Relaxed structures from a DFT study of interstitial N at the Lomer edge dislocation in Si (Fd-3m)

They can include metastable forms and reference structures, such as a clean host or a free molecule. Learned potentials proposed many of the starting structures, and made any amorphous part.

The defect in the dipole's cell (NSi560, net moment 1 μB), relaxed in r2SCAN:
561
Lattice="19.118 -19.3038 -1.9265 19.1181 19.3038 1.9234 0 0 15.3992" pbc="T T T"
Si 26.764 -0.69 -0.063
Si 19.146 -17.243 -0.002
Si 21.183 -15.868 -0.002
Si 17.322 -15.842 -0.002
Si 15.879 -11.679 -0.001
Si 19.615 -11.745 -0.002
Si 23.464 -11.743 -0.003
Si 12.105 -11.555 -0.001
Si 21.545 -10.357 -0.002
Si 25.45 -10.385 -0.003
Si 10.189 -10.268 -0.001
Si 14.035 -10.294 -0.001
Si 17.773 -10.321 -0.002
Si 8.278 -6.452 -0.001
Si 12.122 -6.457 -0.001
Si 15.832 -6.305 -0.001
Si 19.538 -6.203 -0.003
Si 23.404 -6.188 -0.005
Si 27.361 -6.067 -0.006
Si 31.283 -6.059 -0.005
Si 10.202 -5.223 -0.001
Si 6.495 -5.003 0
Si 13.909 -5.011 -0.001
Si 17.593 -4.817 -0.001
Si 21.41 -4.825 -0.005
Si 25.305 -4.774 -0.01
Si 33.331 -4.742 -0.003
Si 29.325 -4.61 -0.01
Si 9.018 -1.229 -0.001
Si 11.403 -1.23 0.001
Si 5.408 -0.754 0.001
Si 15.016 -0.753 0.002
Si 1.524 -0.699 0.001
Si 18.904 -0.695 0.01
Si 22.751 -0.712 0.001
Si 35.873 -0.66 -0.001
Si 31.915 -0.545 0.001
Si 18.823 -18.589 1.923
Si 17.55 -14.488 1.921
Si 21.378 -14.499 1.921
Si 19.511 -13.114 1.921
Si 23.387 -13.145 1.921
Si 15.799 -12.994 1.921
Si 10.193 -8.991 1.926
Si 14.044 -9.007 1.923
Si 17.779 -8.985 1.923
Si 21.551 -8.967 1.922
Si 25.452 -8.953 1.923
Si 29.319 -8.946 1.922
Si 8.264 -7.724 1.925
Si 12.129 -7.732 1.924
Si 15.892 -7.621 1.923
Si 19.63 -7.57 1.923
Si 23.475 -7.587 1.922
Si 27.383 -7.508 1.923
Si 10.206 -3.978 1.924
Si 6.591 -3.702 1.925
Si 13.823 -3.708 1.924
Si 17.414 -3.458 1.923
Si 21.236 -3.461 1.923
Si 25.188 -3.392 1.923
Si 33.454 -3.345 1.923
Si 29.333 -3.164 1.923
Si 8.518 -2.462 1.924
Si 11.897 -2.466 1.924
Si 4.987 -2.086 1.925
Si 15.43 -2.092 1.923
Si 19.233 -2.057 1.923
Si 23.092 -2.065 1.923
Si 27.104 -1.973 1.923
Si 35.554 -2.018 1.922
Si 31.551 -1.908 1.922
Si 24.728 1.586 1.923
Si 7.942 1.901 1.924
Si 12.497 1.9 1.924
Si 3.917 2.027 1.924
Si 16.549 2.035 1.923
Si 20.517 2.086 1.924
Si 34.422 2.108 1.921
Si 27.279 2.366 1.922
Si 30.835 2.516 1.922
Si 10.215 3.11 1.924
N 23.892 3.098 1.923
Si 6.036 3.341 1.924
Si 14.405 3.347 1.924
Si 18.414 3.455 1.924
Si 22.226 3.671 1.924
Si 32.805 3.731 1.921
Si 25.405 4.005 1.923
Si 29.037 3.95 1.923
Si 8.261 7.471 1.924
Si 12.139 7.474 1.924
Si 16.046 7.571 1.924
Si 19.871 7.599 1.923
Si 23.605 7.659 1.923
Si 27.368 7.784 1.923
Si 10.2 8.912 1.924
Si 14.064 8.928 1.924
Si 17.947 8.981 1.924
Si 21.715 9.018 1.923
Si 25.446 9.046 1.923
Si 23.682 13.018 1.923
Si 16.108 13.142 1.924
Si 19.973 13.127 1.924
Si 18.105 14.509 1.924
Si 21.925 14.505 1.924
Si 19.18 -17.246 3.847
Si 21.201 -15.868 3.847
Si 17.367 -15.843 3.847
Si 15.877 -11.682 3.846
Si 19.615 -11.746 3.846
Si 23.464 -11.744 3.847
Si 12.097 -11.569 3.837
Si 21.545 -10.358 3.846
Si 25.45 -10.386 3.847
Si 14.028 -10.303 3.841
Si 17.771 -10.323 3.847
Si 12.123 -6.458 3.85
Si 15.832 -6.305 3.848
Si 19.538 -6.203 3.849
Si 10.202 -5.223 3.849
Si 6.495 -5.003 3.85
Si 13.909 -5.011 3.848
Si 17.593 -4.817 3.847
Si 33.331 -4.742 3.849
Si 9.018 -1.227 3.848
Si 11.404 -1.228 3.847
Si 5.408 -0.752 3.848
Si 15.016 -0.752 3.844
Si 1.523 -0.698 3.848
Si 18.904 -0.696 3.837
Si 22.751 -0.713 3.845
Si 35.873 -0.659 3.844
Si 31.914 -0.544 3.843
Si 12.877 0.55 3.848
Si 7.548 0.552 3.848
Si 3.593 0.674 3.849
Si 16.836 0.673 3.846
Si 20.735 0.714 3.847
Si 34.052 0.765 3.848
Si 30.443 1.248 3.84
Si 10.204 4.568 3.848
Si 6.166 4.737 3.848
Si 14.237 4.74 3.848
Si 18.133 4.817 3.847
Si 32.983 5.025 3.844
Si 29.247 5.22 3.835
Si 8.235 6.024 3.848
Si 12.169 6.026 3.847
Si 16.126 6.167 3.847
Si 31.185 6.451 3.83
Si 14.064 10.361 3.849
Si 23.61 11.708 3.85
Si 12.136 11.802 3.849
Si 19.873 11.762 3.85
Si 18.283 15.878 3.849
Si 22.115 15.86 3.849
Si 20.3 17.26 3.848
Si 10.193 -10.266 3.856
Si 8.278 -6.452 3.851
Si 23.404 -6.189 3.85
Si 27.361 -6.067 3.851
Si 31.283 -6.059 3.85
Si 21.41 -4.825 3.851
Si 25.305 -4.774 3.855
Si 29.325 -4.61 3.855
Si 26.764 -0.69 3.908
Si 28.062 1.218 3.856
Si 21.891 4.903 3.885
Si 25.591 5.12 3.931
Si 19.951 6.257 3.865
Si 23.649 6.387 3.881
Si 27.387 6.535 3.864
Si 21.721 10.349 3.851
Si 25.454 10.324 3.852
Si 17.952 10.364 3.852
Si 16.033 11.742 3.85
Si 24.685 0.55 3.991
Si 18.836 -18.588 5.773
Si 17.563 -14.487 5.772
Si 21.384 -14.499 5.772
Si 19.518 -13.112 5.772
Si 23.39 -13.145 5.772
Si 15.81 -12.994 5.771
Si 10.197 -8.99 5.781
Si 14.041 -9.013 5.768
Si 17.778 -8.988 5.773
Si 21.549 -8.969 5.773
Si 25.451 -8.955 5.774
Si 29.319 -8.948 5.774
Si 8.267 -7.722 5.779
Si 12.131 -7.731 5.776
Si 15.889 -7.625 5.77
Si 19.628 -7.571 5.773
Si 23.473 -7.59 5.774
Si 27.383 -7.511 5.775
Si 10.207 -3.975 5.772
Si 6.591 -3.699 5.772
Si 13.824 -3.704 5.77
Si 17.414 -3.454 5.769
Si 21.23 -3.454 5.774
Si 25.185 -3.384 5.785
Si 33.454 -3.339 5.771
Si 29.342 -3.167 5.795
Si 8.518 -2.461 5.772
Si 11.898 -2.463 5.772
Si 4.987 -2.083 5.774
Si 15.429 -2.087 5.77
Si 23.083 -2.051 5.786
Si 19.229 -2.045 5.768
Si 27.122 -1.985 5.831
Si 35.555 -2.013 5.771
Si 31.555 -1.899 5.775
Si 7.942 1.9 5.773
Si 12.471 1.898 5.772
Si 3.929 2.026 5.773
Si 16.476 2.022 5.771
Si 20.326 2.047 5.771
Si 24.112 2.076 5.762
Si 34.495 2.099 5.77
Si 27.604 2.465 5.782
Si 30.972 2.477 5.764
Si 10.206 3.108 5.772
Si 6.041 3.341 5.773
Si 14.367 3.345 5.772
Si 18.313 3.443 5.77
Si 22.122 3.466 5.756
Si 25.69 3.716 5.783
Si 32.897 3.721 5.767
Si 29.283 3.991 5.773
Si 8.261 7.47 5.773
Si 12.14 7.472 5.773
Si 16.046 7.569 5.774
Si 19.869 7.601 5.793
Si 23.603 7.682 5.804
Si 27.373 7.789 5.796
Si 10.201 8.91 5.773
Si 14.064 8.927 5.773
Si 17.945 8.98 5.783
Si 21.709 9.026 5.785
Si 25.452 9.053 5.785
Si 23.682 13.018 5.775
Si 16.108 13.142 5.776
Si 19.973 13.127 5.775
Si 18.105 14.509 5.774
Si 21.925 14.506 5.774
Si 19.186 -17.246 7.698
Si 21.206 -15.867 7.697
Si 17.375 -15.842 7.698
Si 15.88 -11.683 7.699
Si 19.617 -11.746 7.698
Si 23.465 -11.745 7.697
Si 12.115 -11.553 7.699
Si 21.546 -10.359 7.697
Si 25.45 -10.388 7.698
Si 10.188 -10.281 7.699
Si 14.04 -10.291 7.699
Si 17.773 -10.323 7.698
Si 12.127 -6.452 7.697
Si 8.282 -6.444 7.698
Si 15.83 -6.308 7.696
Si 19.536 -6.202 7.698
Si 23.399 -6.19 7.7
Si 27.358 -6.067 7.702
Si 31.285 -6.063 7.704
Si 10.207 -5.218 7.698
Si 6.496 -4.998 7.698
Si 13.912 -5.006 7.697
Si 17.591 -4.816 7.695
Si 21.406 -4.821 7.701
Si 25.298 -4.776 7.706
Si 33.329 -4.738 7.697
Si 29.329 -4.616 7.712
Si 9.015 -1.23 7.698
Si 11.399 -1.232 7.698
Si 5.411 -0.753 7.699
Si 14.998 -0.757 7.697
Si 1.532 -0.699 7.699
Si 18.867 -0.708 7.697
Si 22.733 -0.679 7.697
Si 35.89 -0.661 7.696
Si 26.674 -0.571 7.703
Si 31.947 -0.546 7.698
Si 7.549 0.552 7.698
Si 12.864 0.55 7.698
Si 3.599 0.674 7.699
Si 16.809 0.671 7.697
Si 20.681 0.706 7.697
Si 24.541 0.751 7.699
Si 34.08 0.768 7.697
Si 28.113 1.231 7.702
Si 30.493 1.246 7.696
Si 10.202 4.566 7.698
Si 6.168 4.736 7.698
Si 14.232 4.739 7.698
Si 18.123 4.81 7.697
Si 21.935 4.819 7.692
Si 25.595 5.032 7.701
Si 32.998 5.024 7.693
Si 29.295 5.239 7.698
Si 8.236 6.024 7.698
Si 12.168 6.026 7.698
Si 16.123 6.166 7.698
Si 19.982 6.203 7.697
Si 23.673 6.327 7.7
Si 27.38 6.481 7.698
Si 31.216 6.473 7.696
Si 25.457 10.328 7.709
Si 14.064 10.359 7.7
Si 17.951 10.365 7.706
Si 21.719 10.354 7.708
Si 16.031 11.742 7.702
Si 23.611 11.71 7.703
Si 12.137 11.8 7.701
Si 19.87 11.765 7.703
Si 18.283 15.882 7.696
Si 22.115 15.864 7.697
Si 20.3 17.264 7.697
Si 18.836 -18.588 9.623
Si 17.563 -14.487 9.624
Si 21.384 -14.499 9.623
Si 19.518 -13.112 9.623
Si 23.39 -13.145 9.623
Si 15.809 -12.994 9.625
Si 10.198 -8.988 9.616
Si 14.042 -9.011 9.629
Si 17.777 -8.986 9.624
Si 21.547 -8.971 9.623
Si 25.45 -8.956 9.623
Si 29.32 -8.95 9.622
Si 8.267 -7.721 9.619
Si 12.132 -7.729 9.62
Si 15.89 -7.621 9.626
Si 19.628 -7.571 9.623
Si 23.47 -7.593 9.623
Si 27.382 -7.514 9.623
Si 10.205 -3.976 9.624
Si 6.59 -3.701 9.624
Si 13.82 -3.707 9.624
Si 17.405 -3.46 9.622
Si 21.228 -3.446 9.622
Si 25.17 -3.369 9.622
Si 33.456 -3.341 9.622
Si 29.319 -3.138 9.622
Si 8.516 -2.462 9.624
Si 11.896 -2.464 9.624
Si 4.987 -2.083 9.625
Si 15.422 -2.089 9.623
Si 19.216 -2.053 9.622
Si 23.073 -2.034 9.623
Si 35.558 -2.014 9.622
Si 27.065 -1.921 9.622
Si 31.558 -1.9 9.622
Si 7.943 1.9 9.624
Si 12.467 1.897 9.623
Si 3.932 2.025 9.624
Si 16.468 2.022 9.623
Si 20.32 2.049 9.623
Si 24.104 2.09 9.623
Si 34.506 2.102 9.621
Si 27.609 2.473 9.622
Si 30.991 2.481 9.622
Si 10.204 3.108 9.623
Si 6.043 3.341 9.623
Si 14.362 3.345 9.623
Si 18.306 3.441 9.623
Si 22.122 3.465 9.623
Si 25.691 3.723 9.622
Si 32.91 3.726 9.622
Si 29.296 3.989 9.622
Si 8.261 7.469 9.624
Si 12.14 7.471 9.624
Si 16.047 7.566 9.623
Si 19.884 7.57 9.623
Si 23.608 7.641 9.623
Si 27.372 7.758 9.623
Si 10.202 8.908 9.624
Si 14.066 8.924 9.623
Si 17.957 8.964 9.624
Si 21.72 9.004 9.623
Si 25.453 9.028 9.623
Si 23.682 13.027 9.622
Si 16.105 13.148 9.623
Si 19.97 13.136 9.623
Si 18.102 14.515 9.622
Si 21.924 14.512 9.622
Si 19.18 -17.247 11.549
Si 21.201 -15.868 11.548
Si 17.367 -15.843 11.549
Si 19.613 -11.747 11.549
Si 23.463 -11.745 11.548
Si 21.544 -10.359 11.548
Si 25.449 -10.388 11.547
Si 10.193 -10.265 11.541
Si 17.77 -10.323 11.549
Si 8.278 -6.451 11.547
Si 12.123 -6.457 11.548
Si 19.536 -6.201 11.547
Si 23.4 -6.189 11.544
Si 27.358 -6.066 11.543
Si 31.286 -6.063 11.54
Si 10.202 -5.222 11.549
Si 6.495 -5.002 11.548
Si 13.909 -5.009 11.55
Si 21.407 -4.82 11.545
Si 25.299 -4.775 11.538
Si 33.331 -4.74 11.546
Si 29.329 -4.616 11.532
Si 9.015 -1.23 11.549
Si 11.399 -1.231 11.55
Si 14.998 -0.757 11.549
Si 18.866 -0.708 11.549
Si 22.733 -0.679 11.548
Si 35.89 -0.661 11.547
Si 26.674 -0.571 11.542
Si 31.947 -0.546 11.546
Si 7.549 0.552 11.549
Si 12.864 0.55 11.549
Si 3.598 0.674 11.55
Si 16.809 0.671 11.549
Si 20.68 0.706 11.547
Si 24.541 0.751 11.546
Si 34.079 0.768 11.546
Si 28.113 1.231 11.541
Si 30.493 1.246 11.548
Si 10.203 4.566 11.549
Si 6.168 4.736 11.549
Si 14.232 4.738 11.549
Si 18.123 4.81 11.549
Si 25.595 5.032 11.544
Si 29.295 5.239 11.547
Si 8.236 6.023 11.549
Si 12.168 6.025 11.549
Si 16.123 6.166 11.549
Si 19.982 6.203 11.55
Si 23.673 6.327 11.546
Si 27.38 6.481 11.547
Si 31.216 6.473 11.548
Si 25.457 10.329 11.536
Si 14.068 10.354 11.548
Si 17.951 10.366 11.541
Si 21.719 10.355 11.537
Si 16.032 11.743 11.545
Si 23.611 11.711 11.542
Si 12.142 11.792 11.549
Si 19.87 11.767 11.543
Si 18.285 15.881 11.549
Si 22.116 15.863 11.549
Si 20.302 17.264 11.548
Si 15.876 -11.681 11.55
Si 12.097 -11.568 11.56
Si 14.028 -10.302 11.555
Si 15.833 -6.302 11.55
Si 17.593 -4.812 11.551
Si 5.411 -0.753 11.55
Si 1.532 -0.699 11.55
Si 21.935 4.819 11.554
Si 32.998 5.023 11.55
Si 29.342 -3.167 13.449
Si 27.122 -1.985 13.414
Si 23.603 7.682 13.441
Si 27.373 7.79 13.449
Si 18.823 -18.59 13.473
Si 17.55 -14.488 13.474
Si 21.377 -14.499 13.473
Si 19.51 -13.114 13.474
Si 23.386 -13.145 13.473
Si 15.799 -12.993 13.476
Si 10.193 -8.991 13.471
Si 14.043 -9.007 13.474
Si 17.779 -8.985 13.473
Si 21.549 -8.968 13.472
Si 25.451 -8.954 13.471
Si 29.319 -8.947 13.47
Si 8.263 -7.724 13.473
Si 12.128 -7.732 13.473
Si 15.892 -7.621 13.473
Si 19.629 -7.57 13.471
Si 23.473 -7.59 13.47
Si 27.383 -7.51 13.469
Si 10.206 -3.978 13.474
Si 6.591 -3.702 13.474
Si 13.822 -3.706 13.475
Si 17.415 -3.452 13.478
Si 21.23 -3.454 13.471
Si 25.185 -3.383 13.46
Si 33.456 -3.341 13.473
Si 8.517 -2.462 13.474
Si 11.896 -2.465 13.475
Si 4.987 -2.085 13.475
Si 15.428 -2.087 13.475
Si 23.083 -2.051 13.459
Si 19.229 -2.044 13.478
Si 35.556 -2.015 13.472
Si 31.556 -1.901 13.468
Si 7.942 1.9 13.475
Si 12.471 1.897 13.475
Si 3.929 2.025 13.475
Si 16.476 2.022 13.476
Si 20.326 2.047 13.474
Si 24.112 2.076 13.484
Si 34.495 2.099 13.473
Si 27.604 2.464 13.462
Si 30.972 2.477 13.481
Si 10.206 3.108 13.475
Si 6.041 3.341 13.474
Si 14.367 3.345 13.475
Si 18.313 3.443 13.476
Si 22.122 3.466 13.49
Si 25.689 3.716 13.462
Si 32.897 3.721 13.477
Si 29.283 3.99 13.472
Si 8.261 7.469 13.474
Si 12.141 7.47 13.474
Si 16.048 7.567 13.473
Si 19.869 7.601 13.453
Si 10.201 8.908 13.474
Si 14.066 8.924 13.474
Si 17.946 8.981 13.464
Si 21.709 9.027 13.46
Si 25.452 9.053 13.46
Si 23.682 13.019 13.47
Si 16.108 13.144 13.472
Si 19.973 13.128 13.472
Si 18.105 14.51 13.473
Si 21.925 14.507 13.472
Si 24.685 0.55 15.254
Si 25.591 5.121 15.313
Si 12.876 0.549 15.399
Si 7.548 0.551 15.399
Si 3.593 0.673 15.399
Si 16.836 0.673 15.4
Si 20.735 0.715 15.399
Si 34.053 0.764 15.395
Si 28.062 1.217 15.388
Si 30.443 1.247 15.404
Si 10.204 4.567 15.399
Si 6.166 4.737 15.399
Si 14.238 4.74 15.4
Si 18.134 4.817 15.399
Si 21.891 4.903 15.361
Si 32.983 5.025 15.399
Si 29.247 5.22 15.409
Si 8.235 6.024 15.399
Si 12.17 6.026 15.4
Si 16.126 6.166 15.4
Si 19.951 6.257 15.381
Si 23.649 6.387 15.363
Si 27.387 6.536 15.38
Si 31.185 6.452 15.413
Si 21.721 10.349 15.394
Si 25.454 10.324 15.393
Si 14.064 10.36 15.397
Si 17.953 10.364 15.395
Si 16.033 11.742 15.397
Si 23.61 11.709 15.396
Si 12.137 11.801 15.396
Si 19.873 11.763 15.397
Si 18.284 15.88 15.399
Si 22.115 15.861 15.398
Si 20.301 17.262 15.398
